Relaxed surfaces of Ni2Si (P63/mmc)

Miller indices refer to the conventional cell with roughly a = 3.9 Å, c = 4.9 Å. A slab's termination, or an adsorbate's site, needn't be the most stable one. Unless it was free, the lattice is the bulk crystal's, which may come from another functional.

A (11-20) slab (20 Ni and 10 Si atoms), relaxed in RPBE with the first 6 atoms held:
30
Lattice="5.0311 0 0 0 6.8246 0 0 0 21.8604" pbc="T T F"
Ni 1.258 1.137 10.93
Si 3.773 1.137 10.93
Ni 0 3.412 10.93
Ni 2.516 3.412 10.93
Si 1.258 5.687 10.93
Ni 3.773 5.687 10.93
Ni 1.258 0.954 6.866
Si 3.773 1.351 6.924
Si 1.258 5.474 6.924
Ni 3.773 5.87 6.866
Ni 0 3.412 7.136
Ni 2.516 3.412 7.136
Si 1.258 2.195 8.839
Si 3.773 4.629 8.839
Ni 0 0 8.978
Ni 2.516 0 8.978
Ni 3.773 2.294 9.035
Ni 1.258 4.531 9.035
Ni 3.773 2.294 12.825
Ni 1.258 4.531 12.825
Ni 0 0 12.882
Ni 2.516 0 12.882
Si 1.258 2.195 13.022
Si 3.773 4.629 13.022
Ni 0 3.412 14.724
Ni 2.516 3.412 14.724
Si 3.773 1.351 14.936
Si 1.258 5.474 14.936
Ni 1.258 0.954 14.995
Ni 3.773 5.87 14.995

A (11-20) slab with H added as an adsorbate (1 H, 40 Ni and 20 Si atoms), relaxed in RPBE with the first 36 atoms held:
61
Lattice="5.0311 6.8246 0 -5.0311 6.8246 0 0 0 21.8604" pbc="T T F"
Ni -1.258 5.87 5.616
Ni 3.773 5.87 5.616
Ni -3.773 7.779 5.616
Ni 1.258 7.779 5.616
Si -3.773 5.474 5.674
Si 1.258 5.474 5.674
Si -1.258 8.176 5.674
Si 3.773 8.176 5.674
Ni -2.516 3.412 5.886
Ni 0 3.412 5.886
Ni 2.516 3.412 5.886
Ni 0 10.237 5.886
Si 1.258 2.195 7.589
Si -1.258 4.629 7.589
Si 1.258 9.02 7.589
Si -1.258 11.454 7.589
Ni 0 0 7.728
Ni -2.516 6.825 7.728
Ni 0 6.825 7.728
Ni 2.516 6.825 7.728
Ni -1.258 2.294 7.785
Ni 1.258 4.531 7.785
Ni -1.258 9.119 7.785
Ni 1.258 11.355 7.785
Ni -2.516 3.412 9.68
Ni 0 3.412 9.68
Ni 2.516 3.412 9.68
Si -3.773 5.687 9.68
Ni -1.258 5.687 9.68
Si 1.258 5.687 9.68
Ni 3.773 5.687 9.68
Ni -3.773 7.962 9.68
Si -1.258 7.962 9.68
Ni 1.258 7.962 9.68
Si 3.773 7.962 9.68
Ni 0 10.237 9.68
Ni -1.232 2.314 11.577
Ni 1.253 4.528 11.591
Ni -0.002 6.842 11.618
Ni 2.516 6.831 11.621
Ni -1.295 9.143 11.572
Ni 1.262 11.357 11.565
Ni -0.002 0.011 11.663
Si 1.257 2.207 11.72
Ni -2.517 6.836 11.679
Si -1.252 4.637 11.785
Si 1.257 9.025 11.778
Si -1.27 11.466 11.791
Ni -2.512 3.442 13.466
Ni 0.015 3.358 13.547
Ni -2.534 10.174 13.544
Ni -0.004 10.26 13.456
Si -1.183 8.154 13.648
Si -3.781 5.51 13.663
Si 1.259 5.47 13.693
Si 3.703 8.166 13.662
Ni -1.199 5.86 13.754
Ni 3.718 5.873 13.761
Ni -3.785 7.843 13.756
Ni 1.266 7.764 13.755
H 1.242 2.581 14.495

A (11-20) slab with H added as an adsorbate (1 H, 40 Ni and 20 Si atoms), relaxed in RPBE with the first 36 atoms held:
61
Lattice="5.0311 6.8246 0 -5.0311 6.8246 0 0 0 21.8604" pbc="T T F"
Ni -1.258 5.87 5.616
Ni 3.773 5.87 5.616
Ni -3.773 7.779 5.616
Ni 1.258 7.779 5.616
Si -3.773 5.474 5.674
Si 1.258 5.474 5.674
Si -1.258 8.176 5.674
Si 3.773 8.176 5.674
Ni -2.516 3.412 5.886
Ni 0 3.412 5.886
Ni 2.516 3.412 5.886
Ni 0 10.237 5.886
Si 1.258 2.195 7.589
Si -1.258 4.629 7.589
Si 1.258 9.02 7.589
Si -1.258 11.454 7.589
Ni 0 0 7.728
Ni -2.516 6.825 7.728
Ni 0 6.825 7.728
Ni 2.516 6.825 7.728
Ni -1.258 2.294 7.785
Ni 1.258 4.531 7.785
Ni -1.258 9.119 7.785
Ni 1.258 11.355 7.785
Ni -2.516 3.412 9.68
Ni 0 3.412 9.68
Ni 2.516 3.412 9.68
Si -3.773 5.687 9.68
Ni -1.258 5.687 9.68
Si 1.258 5.687 9.68
Ni 3.773 5.687 9.68
Ni -3.773 7.962 9.68
Si -1.258 7.962 9.68
Ni 1.258 7.962 9.68
Si 3.773 7.962 9.68
Ni 0 10.237 9.68
Ni 0 0.01 11.649
Ni -1.217 2.328 11.574
Ni 1.217 4.497 11.574
Ni -2.516 6.825 11.625
Ni 0 6.814 11.649
Ni 2.516 6.825 11.618
Ni -1.256 9.117 11.575
Ni 1.256 11.357 11.575
Si 1.274 2.175 11.789
Si -1.274 4.65 11.789
Si 1.271 9.023 11.775
Si -1.271 11.451 11.775
Ni 2.517 3.414 13.477
Ni 0 10.237 13.472
Ni 2.514 10.236 13.477
Ni 0 3.412 13.551
Si 1.275 5.486 13.649
Si 3.756 8.163 13.649
Si -3.78 5.468 13.693
Si -1.251 8.182 13.693
Ni -1.272 5.885 13.771
Ni 3.776 5.866 13.751
Ni -3.759 7.765 13.771
Ni 1.255 7.783 13.751
H 0 3.412 15.032

A (11-20) slab with CO added as an adsorbate (1 C, 40 Ni, 1 O and 20 Si atoms), relaxed in RPBE with the first 36 atoms held:
62
Lattice="5.0311 6.8246 0 -5.0311 6.8246 0 0 0 21.8604" pbc="T T F"
Ni -1.258 5.87 5.616
Ni 3.773 5.87 5.616
Ni -3.773 7.779 5.616
Ni 1.258 7.779 5.616
Si -3.773 5.474 5.674
Si 1.258 5.474 5.674
Si -1.258 8.176 5.674
Si 3.773 8.176 5.674
Ni -2.516 3.412 5.886
Ni 0 3.412 5.886
Ni 2.516 3.412 5.886
Ni 0 10.237 5.886
Si 1.258 2.195 7.589
Si -1.258 4.629 7.589
Si 1.258 9.02 7.589
Si -1.258 11.454 7.589
Ni 0 0 7.728
Ni -2.516 6.825 7.728
Ni 0 6.825 7.728
Ni 2.516 6.825 7.728
Ni -1.258 2.294 7.785
Ni 1.258 4.531 7.785
Ni -1.258 9.119 7.785
Ni 1.258 11.355 7.785
Ni -2.516 3.412 9.68
Ni 0 3.412 9.68
Ni 2.516 3.412 9.68
Si -3.773 5.687 9.68
Ni -1.258 5.687 9.68
Si 1.258 5.687 9.68
Ni 3.773 5.687 9.68
Ni -3.773 7.962 9.68
Si -1.258 7.962 9.68
Ni 1.258 7.962 9.68
Si 3.773 7.962 9.68
Ni 0 10.237 9.68
Ni -0.003 0.012 11.63
Ni -1.215 2.319 11.587
Ni 1.258 4.505 11.603
Ni -0.005 6.841 11.6
Ni 2.515 6.82 11.631
Ni -1.321 9.157 11.57
Ni 1.26 11.364 11.57
Si 1.246 2.191 11.718
Ni -2.523 6.85 11.749
Si -1.268 4.641 11.77
Si 1.251 9.027 11.78
Si -1.273 11.477 11.797
Ni -0.02 10.265 13.448
Ni -2.507 3.451 13.462
Ni 0.023 3.358 13.609
Si -1.106 8.114 13.597
Ni -2.567 10.062 13.608
Si -3.761 5.504 13.684
Si 1.332 5.467 13.679
Si 3.641 8.167 13.657
Ni -1.119 5.822 13.754
Ni 3.781 5.885 13.772
Ni 1.27 7.746 13.763
Ni -3.95 7.844 13.795
C 1.256 2.552 15.024
O 1.246 2.638 16.206

A (11-20) slab with CO added as an adsorbate (1 C, 40 Ni, 1 O and 20 Si atoms), relaxed in RPBE with the first 36 atoms held:
62
Lattice="5.0311 6.8246 0 -5.0311 6.8246 0 0 0 21.8604" pbc="T T F"
Ni -1.258 5.87 5.616
Ni 3.773 5.87 5.616
Ni -3.773 7.779 5.616
Ni 1.258 7.779 5.616
Si -3.773 5.474 5.674
Si 1.258 5.474 5.674
Si -1.258 8.176 5.674
Si 3.773 8.176 5.674
Ni -2.516 3.412 5.886
Ni 0 3.412 5.886
Ni 2.516 3.412 5.886
Ni 0 10.237 5.886
Si 1.258 2.195 7.589
Si -1.258 4.629 7.589
Si 1.258 9.02 7.589
Si -1.258 11.454 7.589
Ni 0 0 7.728
Ni -2.516 6.825 7.728
Ni 0 6.825 7.728
Ni 2.516 6.825 7.728
Ni -1.258 2.294 7.785
Ni 1.258 4.531 7.785
Ni -1.258 9.119 7.785
Ni 1.258 11.355 7.785
Ni -2.516 3.412 9.68
Ni 0 3.412 9.68
Ni 2.516 3.412 9.68
Si -3.773 5.687 9.68
Ni -1.258 5.687 9.68
Si 1.258 5.687 9.68
Ni 3.773 5.687 9.68
Ni -3.773 7.962 9.68
Si -1.258 7.962 9.68
Ni 1.258 7.962 9.68
Si 3.773 7.962 9.68
Ni 0 10.237 9.68
Ni -1.257 2.313 11.562
Ni 1.265 4.525 11.557
Ni -2.515 6.83 11.601
Ni 0.004 6.824 11.595
Ni -1.257 9.12 11.595
Ni 1.264 11.349 11.56
Ni -0.004 13.629 11.725
Si 1.26 2.204 11.765
Si -1.254 4.656 11.799
Ni 2.528 6.806 11.761
Si 1.264 9.027 11.761
Si -1.254 11.471 11.783
Ni 0.007 3.415 13.468
Ni 2.504 3.478 13.464
Ni 2.514 10.236 13.472
Ni 0.019 10.286 13.463
Si -3.666 5.533 13.612
Si 1.147 5.544 13.602
Ni -3.662 7.838 13.746
Ni 1.12 7.846 13.743
Si 3.774 8.199 13.667
Ni -1.264 5.989 13.757
Si -1.27 8.29 13.783
Ni 3.864 5.906 13.936
C 3.79 5.544 15.685
O 3.757 5.32 16.818

A (11-20) slab (40 Ni and 20 Si atoms), relaxed in RPBE with the first 36 atoms held:
60
Lattice="5.0311 6.8246 0 -5.0311 6.8246 0 0 0 21.8604" pbc="T T F"
Ni -1.258 5.87 5.616
Ni 3.773 5.87 5.616
Ni -3.773 7.779 5.616
Ni 1.258 7.779 5.616
Si -3.773 5.474 5.674
Si 1.258 5.474 5.674
Si -1.258 8.176 5.674
Si 3.773 8.176 5.674
Ni -2.516 3.412 5.886
Ni 0 3.412 5.886
Ni 2.516 3.412 5.886
Ni 0 10.237 5.886
Si 1.258 2.195 7.589
Si -1.258 4.629 7.589
Si 1.258 9.02 7.589
Si -1.258 11.454 7.589
Ni 0 0 7.728
Ni -2.516 6.825 7.728
Ni 0 6.825 7.728
Ni 2.516 6.825 7.728
Ni -1.258 2.294 7.785
Ni 1.258 4.531 7.785
Ni -1.258 9.119 7.785
Ni 1.258 11.355 7.785
Ni -2.516 3.412 9.68
Ni 0 3.412 9.68
Ni 2.516 3.412 9.68
Si -3.773 5.687 9.68
Ni -1.258 5.687 9.68
Si 1.258 5.687 9.68
Ni 3.773 5.687 9.68
Ni -3.773 7.962 9.68
Si -1.258 7.962 9.68
Ni 1.258 7.962 9.68
Si 3.773 7.962 9.68
Ni 0 10.237 9.68
Ni 0.001 0.001 11.631
Ni -1.259 2.299 11.573
Ni 1.259 4.525 11.574
Ni -2.515 6.825 11.634
Ni 0 6.822 11.631
Ni 2.516 6.825 11.638
Ni -1.258 9.122 11.575
Ni 1.258 11.352 11.575
Si 1.259 2.192 11.776
Si -1.258 4.632 11.777
Si 1.26 9.019 11.774
Si -1.259 11.454 11.773
Ni 0 3.412 13.473
Ni 2.516 3.414 13.475
Ni 0 10.237 13.473
Ni 2.515 10.236 13.475
Si -3.771 5.472 13.688
Si 1.259 5.474 13.684
Ni 3.783 5.87 13.747
Ni 1.247 7.778 13.748
Si -1.262 8.177 13.689
Si 3.771 8.174 13.684
Ni -1.257 5.873 13.751
Ni -3.775 7.777 13.75

A (11-20) slab with O2H added as an adsorbate (1 H, 40 Ni, 2 O and 20 Si atoms), relaxed in RPBE with the first 36 atoms held:
63
Lattice="5.0311 6.8246 0 -5.0311 6.8246 0 0 0 21.8604" pbc="T T F"
Ni -1.258 5.87 5.616
Ni 3.773 5.87 5.616
Ni -3.773 7.779 5.616
Ni 1.258 7.779 5.616
Si -3.773 5.474 5.674
Si 1.258 5.474 5.674
Si -1.258 8.176 5.674
Si 3.773 8.176 5.674
Ni -2.516 3.412 5.886
Ni 0 3.412 5.886
Ni 2.516 3.412 5.886
Ni 0 10.237 5.886
Si 1.258 2.195 7.589
Si -1.258 4.629 7.589
Si 1.258 9.02 7.589
Si -1.258 11.454 7.589
Ni 0 0 7.728
Ni -2.516 6.825 7.728
Ni 0 6.825 7.728
Ni 2.516 6.825 7.728
Ni -1.258 2.294 7.785
Ni 1.258 4.531 7.785
Ni -1.258 9.119 7.785
Ni 1.258 11.355 7.785
Ni -2.516 3.412 9.68
Ni 0 3.412 9.68
Ni 2.516 3.412 9.68
Si -3.773 5.687 9.68
Ni -1.258 5.687 9.68
Si 1.258 5.687 9.68
Ni 3.773 5.687 9.68
Ni -3.773 7.962 9.68
Si -1.258 7.962 9.68
Ni 1.258 7.962 9.68
Si 3.773 7.962 9.68
Ni 0 10.237 9.68
Ni 1.181 4.513 11.581
Ni 2.508 6.773 11.559
Ni -1.24 9.125 11.569
Ni 1.252 11.353 11.555
Ni 0.014 13.62 11.604
Ni -1.256 2.208 11.678
Ni -2.517 6.857 11.673
Ni 0.013 6.867 11.714
Si 1.286 9.04 11.741
Si -1.257 11.43 11.713
Si 1.217 2.193 11.753
Si -1.247 4.592 11.762
Ni 2.534 3.442 13.422
Ni -2.546 3.537 13.461
Ni -0.002 10.242 13.464
Ni 0.031 3.49 13.559
Si -3.831 5.552 13.616
Si 1.272 5.564 13.624
Ni 3.723 5.848 13.608
Si -1.225 8.173 13.649
Ni -1.295 5.882 13.741
Ni 1.545 7.862 13.704
Ni -3.7 7.846 13.77
O -0.045 1.896 14.897
Si 3.331 8.855 14.928
O 2.876 8.878 16.531
H -1.415 2.001 17.16

A (11-20) slab with O2H added as an adsorbate (1 H, 40 Ni, 2 O and 20 Si atoms), relaxed in RPBE with the first 36 atoms held:
63
Lattice="5.0311 6.8246 0 -5.0311 6.8246 0 0 0 21.8604" pbc="T T F"
Ni -1.258 5.87 5.616
Ni 3.773 5.87 5.616
Ni -3.773 7.779 5.616
Ni 1.258 7.779 5.616
Si -3.773 5.474 5.674
Si 1.258 5.474 5.674
Si -1.258 8.176 5.674
Si 3.773 8.176 5.674
Ni -2.516 3.412 5.886
Ni 0 3.412 5.886
Ni 2.516 3.412 5.886
Ni 0 10.237 5.886
Si 1.258 2.195 7.589
Si -1.258 4.629 7.589
Si 1.258 9.02 7.589
Si -1.258 11.454 7.589
Ni 0 0 7.728
Ni -2.516 6.825 7.728
Ni 0 6.825 7.728
Ni 2.516 6.825 7.728
Ni -1.258 2.294 7.785
Ni 1.258 4.531 7.785
Ni -1.258 9.119 7.785
Ni 1.258 11.355 7.785
Ni -2.516 3.412 9.68
Ni 0 3.412 9.68
Ni 2.516 3.412 9.68
Si -3.773 5.687 9.68
Ni -1.258 5.687 9.68
Si 1.258 5.687 9.68
Ni 3.773 5.687 9.68
Ni -3.773 7.962 9.68
Si -1.258 7.962 9.68
Ni 1.258 7.962 9.68
Si 3.773 7.962 9.68
Ni 0 10.237 9.68
Ni -2.508 6.843 11.528
Ni -1.236 2.265 11.56
Ni 1.348 4.475 11.607
Ni -0.004 6.768 11.648
Ni 2.501 6.834 11.596
Ni -1.257 9.133 11.594
Si -1.255 4.555 11.691
Ni 4.998 6.814 11.677
Si 1.229 9.067 11.735
Si -1.219 11.445 11.694
Ni 1.245 11.436 11.707
Si 1.25 2.138 11.814
Ni -0.024 3.352 13.463
Ni 2.527 10.097 13.459
Si 0.979 5.477 13.644
Ni -1.396 5.759 13.647
Si -1.219 8.036 13.611
Si 3.827 8.006 13.599
Ni -2.529 10.108 13.603
Ni -0.038 10.28 13.55
Ni 3.32 5.72 13.731
Ni -3.607 7.554 13.7
Ni 1.262 7.766 13.689
Si -3.533 5.182 14.283
O -1.333 11.013 14.801
O -3.957 5.462 15.879
H 0.218 11.881 16.118

A (11-20) slab with O2H added as an adsorbate (1 H, 40 Ni, 2 O and 20 Si atoms), relaxed in RPBE with the first 36 atoms held:
63
Lattice="5.0311 6.8246 0 -5.0311 6.8246 0 0 0 21.8604" pbc="T T F"
Ni -1.258 5.87 5.616
Ni 3.773 5.87 5.616
Ni -3.773 7.779 5.616
Ni 1.258 7.779 5.616
Si -3.773 5.474 5.674
Si 1.258 5.474 5.674
Si -1.258 8.176 5.674
Si 3.773 8.176 5.674
Ni -2.516 3.412 5.886
Ni 0 3.412 5.886
Ni 2.516 3.412 5.886
Ni 0 10.237 5.886
Si 1.258 2.195 7.589
Si -1.258 4.629 7.589
Si 1.258 9.02 7.589
Si -1.258 11.454 7.589
Ni 0 0 7.728
Ni -2.516 6.825 7.728
Ni 0 6.825 7.728
Ni 2.516 6.825 7.728
Ni -1.258 2.294 7.785
Ni 1.258 4.531 7.785
Ni -1.258 9.119 7.785
Ni 1.258 11.355 7.785
Ni -2.516 3.412 9.68
Ni 0 3.412 9.68
Ni 2.516 3.412 9.68
Si -3.773 5.687 9.68
Ni -1.258 5.687 9.68
Si 1.258 5.687 9.68
Ni 3.773 5.687 9.68
Ni -3.773 7.962 9.68
Si -1.258 7.962 9.68
Ni 1.258 7.962 9.68
Si 3.773 7.962 9.68
Ni 0 10.237 9.68
Ni -1.275 2.296 11.566
Ni 1.202 4.54 11.582
Ni -2.517 6.824 11.583
Ni -0.005 6.846 11.595
Ni -1.176 9.16 11.604
Ni 1.152 11.302 11.57
Si 1.208 2.202 11.728
Ni 2.508 6.807 11.661
Si -1.306 4.638 11.801
Ni 5.016 6.805 11.772
Si 1.223 8.99 11.825
Si -1.321 11.482 11.763
Ni 2.441 3.359 13.406
Ni 2.465 10.184 13.449
Ni -0.043 3.362 13.481
Si -3.452 5.567 13.519
Ni -0.086 10.493 13.638
Si 1.141 5.411 13.726
Ni -3.632 7.842 13.721
Si 3.735 8.12 13.658
Si -1.18 8.274 13.733
Ni -1.148 5.99 13.755
Ni 1.209 7.714 13.781
Ni 3.458 5.83 13.858
O -0.564 11.674 15.194
H -1.777 10.402 16.028
O -1.27 11.156 16.399

A (11-20) slab with O2H added as an adsorbate (1 H, 40 Ni, 2 O and 20 Si atoms), relaxed in RPBE with the first 36 atoms held:
63
Lattice="5.0311 6.8246 0 -5.0311 6.8246 0 0 0 21.8604" pbc="T T F"
Ni -1.258 5.87 5.616
Ni 3.773 5.87 5.616
Ni -3.773 7.779 5.616
Ni 1.258 7.779 5.616
Si -3.773 5.474 5.674
Si 1.258 5.474 5.674
Si -1.258 8.176 5.674
Si 3.773 8.176 5.674
Ni -2.516 3.412 5.886
Ni 0 3.412 5.886
Ni 2.516 3.412 5.886
Ni 0 10.237 5.886
Si 1.258 2.195 7.589
Si -1.258 4.629 7.589
Si 1.258 9.02 7.589
Si -1.258 11.454 7.589
Ni 0 0 7.728
Ni -2.516 6.825 7.728
Ni 0 6.825 7.728
Ni 2.516 6.825 7.728
Ni -1.258 2.294 7.785
Ni 1.258 4.531 7.785
Ni -1.258 9.119 7.785
Ni 1.258 11.355 7.785
Ni -2.516 3.412 9.68
Ni 0 3.412 9.68
Ni 2.516 3.412 9.68
Si -3.773 5.687 9.68
Ni -1.258 5.687 9.68
Si 1.258 5.687 9.68
Ni 3.773 5.687 9.68
Ni -3.773 7.962 9.68
Si -1.258 7.962 9.68
Ni 1.258 7.962 9.68
Si 3.773 7.962 9.68
Ni 0 10.237 9.68
Ni -1.183 2.334 11.585
Ni 1.188 4.5 11.59
Ni -0.018 6.817 11.592
Ni 2.501 6.814 11.64
Ni 5.026 6.824 11.613
Ni -1.249 9.116 11.561
Ni 1.299 11.362 11.573
Si -1.211 11.442 11.725
Si 1.298 2.176 11.793
Si -1.238 4.652 11.823
Ni -2.539 6.866 11.786
Si 1.286 9.024 11.765
Ni -2.442 10.309 13.406
Ni -2.494 3.416 13.469
Ni 0.03 10.23 13.462
Ni 0.059 3.345 13.614
Si 3.521 8.075 13.569
Si -1.248 8.171 13.645
Si -3.735 5.481 13.695
Si 1.273 5.461 13.684
Ni 3.828 5.811 13.718
Ni 1.137 7.745 13.734
Ni -1.168 5.879 13.793
Ni -4.081 7.767 13.846
O 0.722 2.314 15.229
O -0.323 1.898 16.243
H -0.415 2.745 16.724

A (11-20) slab with O2H added as an adsorbate (1 H, 40 Ni, 2 O and 20 Si atoms), relaxed in RPBE with the first 36 atoms held:
63
Lattice="5.0311 6.8246 0 -5.0311 6.8246 0 0 0 21.8604" pbc="T T F"
Ni -1.258 5.87 5.616
Ni 3.773 5.87 5.616
Ni -3.773 7.779 5.616
Ni 1.258 7.779 5.616
Si -3.773 5.474 5.674
Si 1.258 5.474 5.674
Si -1.258 8.176 5.674
Si 3.773 8.176 5.674
Ni -2.516 3.412 5.886
Ni 0 3.412 5.886
Ni 2.516 3.412 5.886
Ni 0 10.237 5.886
Si 1.258 2.195 7.589
Si -1.258 4.629 7.589
Si 1.258 9.02 7.589
Si -1.258 11.454 7.589
Ni 0 0 7.728
Ni -2.516 6.825 7.728
Ni 0 6.825 7.728
Ni 2.516 6.825 7.728
Ni -1.258 2.294 7.785
Ni 1.258 4.531 7.785
Ni -1.258 9.119 7.785
Ni 1.258 11.355 7.785
Ni -2.516 3.412 9.68
Ni 0 3.412 9.68
Ni 2.516 3.412 9.68
Si -3.773 5.687 9.68
Ni -1.258 5.687 9.68
Si 1.258 5.687 9.68
Ni 3.773 5.687 9.68
Ni -3.773 7.962 9.68
Si -1.258 7.962 9.68
Ni 1.258 7.962 9.68
Si 3.773 7.962 9.68
Ni 0 10.237 9.68
Ni -1.264 2.294 11.567
Ni 1.227 4.534 11.567
Ni -2.519 6.839 11.612
Ni -0.006 6.839 11.603
Ni -1.174 9.169 11.599
Ni 1.154 11.314 11.568
Si 1.229 2.206 11.732
Ni 2.508 6.807 11.691
Ni 5.007 6.803 11.73
Si -1.298 4.637 11.775
Si 1.252 9.009 11.8
Si -1.305 11.49 11.805
Ni 2.452 3.372 13.417
Ni 2.495 10.227 13.448
Ni -0.028 3.41 13.473
Si -3.541 5.584 13.524
Ni -0.028 10.377 13.61
Si 1.16 5.484 13.653
Ni -1.183 5.936 13.747
Ni -3.743 7.857 13.727
Si -1.257 8.218 13.69
Si 3.76 8.164 13.676
Ni 1.18 7.786 13.764
Ni 3.511 5.87 13.911
O 3.742 5.228 15.663
O -0.374 10.867 15.679
H 0.428 11.262 16.081
